Relaxed surfaces of SmRh2Ge2 (I4/mmm)

Miller indices refer to the conventional cell with roughly a = 4.1 Å, c = 10.4 Å. A slab's termination, or an adsorbate's site, needn't be the most stable one. Unless it was free, the lattice is the bulk crystal's, which may come from another functional.

A (112) slab with O added as an adsorbate (6 Ge, 1 O, 6 Rh and 3 Sm atoms), relaxed in RPBE with the first 9 atoms held:
16
Lattice="5.9248 0 0 0 6.0507 0 0 0 21.9038" pbc="T T F"
Ge 0 3.525 6.411
Rh 1.444 1.77 7.24
Rh 4.481 1.77 7.24
Sm 2.962 4.737 7.212
Ge 0 5.853 7.65
Ge 2.962 1.995 9.079
Rh 1.451 0.125 9.702
Rh 4.474 0.125 9.702
Sm 0 3.15 9.702
Ge 2.982 4.302 10.277
Ge 5.9 0.38 11.721
Rh 4.55 4.42 12.103
Rh 1.522 4.494 12.157
Sm 2.877 1.492 12.291
Ge 5.655 2.601 13.282
O 1.566 2.859 13.545

A (112) slab with O added as an adsorbate (6 Ge, 1 O, 6 Rh and 3 Sm atoms), relaxed in RPBE with the first 9 atoms held:
16
Lattice="5.9248 0 0 0 6.0507 0 0 0 21.9038" pbc="T T F"
Ge 0 3.525 6.411
Rh 1.444 1.77 7.24
Rh 4.481 1.77 7.24
Sm 2.962 4.737 7.212
Ge 0 5.853 7.65
Ge 2.962 1.995 9.079
Rh 1.451 0.125 9.702
Rh 4.474 0.125 9.702
Sm 0 3.15 9.702
Ge 2.962 4.303 10.367
Ge 0 0.343 11.709
Sm 2.962 1.468 12.339
Rh 1.552 4.524 12.352
Rh 4.373 4.524 12.352
Ge 0 2.772 12.906
O 2.962 5.732 13.475

A (112) slab (6 Ge, 6 Rh and 3 Sm atoms), relaxed in RPBE with the first 9 atoms held:
15
Lattice="5.9248 0 0 0 6.0507 0 0 0 21.9038" pbc="T T F"
Ge 0 3.525 6.411
Rh 1.444 1.77 7.24
Rh 4.481 1.77 7.24
Sm 2.962 4.737 7.212
Ge 0 5.853 7.65
Ge 2.962 1.995 9.079
Rh 1.451 0.125 9.702
Rh 4.474 0.125 9.702
Sm 0 3.15 9.702
Ge 2.963 4.303 10.314
Ge 0 0.446 11.747
Sm 2.963 1.561 12.185
Rh 1.447 4.523 12.16
Rh 4.478 4.523 12.16
Ge 0 2.777 13.014

A (112) slab with CO added as an adsorbate (1 C, 6 Ge, 1 O, 6 Rh and 3 Sm atoms), relaxed in RPBE with the first 9 atoms held:
17
Lattice="5.9248 0 0 0 6.0507 0 0 0 21.9038" pbc="T T F"
Ge 0 3.525 6.411
Rh 1.444 1.77 7.24
Rh 4.481 1.77 7.24
Sm 2.962 4.737 7.212
Ge 0 5.853 7.65
Ge 2.962 1.995 9.079
Rh 1.451 0.125 9.702
Rh 4.474 0.125 9.702
Sm 0 3.15 9.702
Ge 2.962 4.322 10.317
Ge 0 0.53 11.741
Sm 2.962 1.661 12.313
Rh 1.524 4.644 12.303
Rh 4.4 4.645 12.304
Ge 0 2.83 12.939
C 2.961 5.302 13.55
O 2.96 6.046 14.51
